Relaxed crystal structures

Nb6RhAu (Pm-3), relaxed in PBE:
{"group": "Pm-3", "cell": {"a": 5.2}, "sites": [["Nb", "6f", 0.2453, 0, 0.5], ["Rh", "1a", 0, 0, 0], ["Au", "1b", 0.5, 0.5, 0.5]]}

NbRhSb (Pnma), relaxed in PBE:
{"group": "Pnma", "cell": {"a": 6.403, "b": 4.337, "c": 7.774}, "sites": [["Nb", "4c", 0.0301, 0.25, 0.7025], ["Rh", "4c", 0.1499, 0.25, 0.0605], ["Sb", "4c", 0.7441, 0.25, 0.1121]]}

NbRhSn (P63/mmc), relaxed in PBE:
{"group": "P6_3/mmc", "cell": {"a": 4.652, "c": 5.612}, "sites": [["Nb", "2a", 0, 0, 0], ["Rh", "2c", "1/3", "2/3", 0.25], ["Sn", "2d", "1/3", "2/3", 0.75]]}

Nb6RhSn (Pm-3), relaxed in PBE:
{"group": "Pm-3", "cell": {"a": 5.239}, "sites": [["Nb", "6f", 0.2424, 0, 0.5], ["Rh", "1a", 0, 0, 0], ["Sn", "1b", 0.5, 0.5, 0.5]]}

Nb6RhSb (Pm-3), relaxed in PBE:
{"group": "Pm-3", "cell": {"a": 5.233}, "sites": [["Nb", "6f", 0.2446, 0, 0.5], ["Rh", "1a", 0, 0, 0], ["Sb", "1b", 0.5, 0.5, 0.5]]}

Nb6RhSn (F4132), relaxed in PBE:
{"group": "F4_132", "cell": {"a": 10.479}, "sites": [["Nb", "48g", 0.125, 0.0032, 0.2468], ["Rh", "8a", 0, 0, 0], ["Sn", "8b", 0.5, 0.5, 0.5]]}

Nb6RhGa (Pm-3), relaxed in PBE:
{"group": "Pm-3", "cell": {"a": 5.17}, "sites": [["Nb", "6f", 0.246, 0, 0.5], ["Rh", "1a", 0, 0, 0], ["Ga", "1b", 0.5, 0.5, 0.5]]}

Nb6RhGe (Pm-3), relaxed in PBE:
{"group": "Pm-3", "cell": {"a": 5.163}, "sites": [["Nb", "6f", 0.2478, 0, 0.5], ["Rh", "1a", 0, 0, 0], ["Ge", "1b", 0.5, 0.5, 0.5]]}

Nb6CoRh (Pm-3), relaxed in PBE:
{"group": "Pm-3", "cell": {"a": 5.123}, "sites": [["Nb", "6f", 0.2518, 0, 0.5], ["Rh", "1a", 0, 0, 0], ["Co", "1b", 0.5, 0.5, 0.5]]}

Nb3V3RhGa (R3), relaxed in PBE:
{"group": "R3", "cell": {"a": 7.049, "c": 8.644}, "sites": [["Nb", "9b", 0.9933, 0.7448, 0.2487], ["V", "9b", -0.0026, 0.2454, 0.7507], ["Rh", "3a", 0, 0, -0.0058], ["Ga", "3a", 0, 0, 0.5053]]}

V6RhGa (Pm-3), no spin, relaxed in PBE:
{"group": "Pm-3", "cell": {"a": 4.776}, "sites": [["V", "6f", 0.2471, 0, 0.5], ["Rh", "1a", 0, 0, 0], ["Ga", "1b", 0.5, 0.5, 0.5]]}

Nb5MoRhGa (Pmm2), relaxed in PBE:
{"group": "Pmm2", "cell": {"a": 5.135, "b": 5.151, "c": 5.123}, "sites": [["Mo", "1b", 0, 0.5, 0.247], ["Nb", "1b", 0, 0.5, 0.7482], ["Nb", "2e", 0.2468, 0, 0.4874], ["Nb", "2h", 0.5, 0.2469, -0.0043], ["Rh", "1a", 0, 0, -0.0112], ["Ga", "1d", 0.5, 0.5, 0.4924]]}

NbRhGe (Pnma), relaxed in PBE:
{"group": "Pnma", "cell": {"a": 6.488, "b": 3.869, "c": 7.483}, "sites": [["Nb", "4c", 0.0282, 0.25, 0.6794], ["Rh", "4c", 0.1436, 0.25, 0.0613], ["Ge", "4c", 0.7596, 0.25, 0.1239]]}
